Relaxed surfaces of Ca3WO6 (P21/c)

Miller indices refer to the conventional cell with roughly a = 5.6 Å, b = 5.8 Å, c = 9.7 Å, beta = 124.6°. A slab's termination, or an adsorbate's site, needn't be the most stable one. Unless it was free, the lattice is the bulk crystal's, which may come from another functional.

A (11-3) slab (24 Ca, 48 O and 8 W atoms), relaxed in r2SCAN+rVV10:
80
Lattice="7.9983 0 0 0.3793 11.2995 0 0 0 26.1982" pbc="T T F"
O 0.568 7.229 7.779
O 7.652 1.536 7.935
O 4.047 5.102 7.98
O 4.102 10.831 7.982
O 6.486 8.864 8.221
Ca 6.191 11.229 8.524
Ca 3.936 3.078 8.699
Ca 4.237 8.785 8.706
Ca 1.813 0.108 8.77
Ca 5.969 5.639 8.919
Ca 2.344 6.02 8.922
W 8.115 8.441 9.005
O 1.81 2.421 9.189
W 7.936 2.821 9.169
O 6.136 3.367 9.159
O 0.388 4.657 9.281
O 2.027 8.528 9.453
O 8.177 10.328 9.46
O 4.369 6.762 10.154
O 4.731 1.09 10.296
O 7.486 7.458 10.381
O 7.76 2.125 10.836
O 3.669 4.088 10.84
O 4.706 9.656 10.758
O 2.255 0.145 11.075
Ca 0.204 5.565 11.54
Ca 2.046 2.533 11.643
Ca 5.626 2.836 11.585
O 5.979 5.145 11.648
Ca 0.394 11.229 11.602
W 4.125 5.733 11.727
O 2.32 6.291 11.71
W 4.471 11.285 11.694
Ca 2.692 8.604 11.792
Ca 6.384 8.624 12.096
O 6.242 11.078 12.401
O 0.641 9.28 12.732
O 3.789 1.601 12.75
O 4.688 7.277 12.779
O 0.821 3.92 13.01
O 3.763 10.215 13.189
O 0.416 1.235 13.448
O 7.895 6.858 13.419
O 3.943 4.855 13.466
O 6.34 3.057 13.798
Ca 6.199 5.511 14.102
Ca 1.893 5.531 14.406
W 0.113 2.85 14.504
O 2.264 7.844 14.488
W 0.459 8.402 14.471
Ca 6.578 -0.001 14.613
Ca 2.159 0.302 14.555
Ca 4.191 2.906 14.596
O 6.604 8.99 14.551
Ca 4.38 8.57 14.658
O 1.95 2.691 15.123
O 4.444 0.71 15.363
O 7.876 4.479 15.44
O 0.916 10.047 15.358
O 5.097 6.677 15.817
O 7.473 1.745 15.902
O 8.213 7.373 16.044
O 4.406 3.807 16.738
O 2.558 5.607 16.745
O 4.197 9.478 16.917
W 4.267 0.014 17.029
O 2.395 0.415 17.01
O 6.447 10.768 17.039
W 4.468 5.694 17.193
Ca 2.24 8.115 17.276
Ca 6.614 8.496 17.279
Ca 2.392 2.727 17.429
Ca 0.348 5.35 17.492
Ca 0.649 11.057 17.499
Ca 6.392 2.906 17.674
O 6.096 5.271 17.977
O 0.482 3.304 18.216
O 0.537 9.033 18.219
O 4.551 1.3 18.263
O 4.016 6.906 18.419
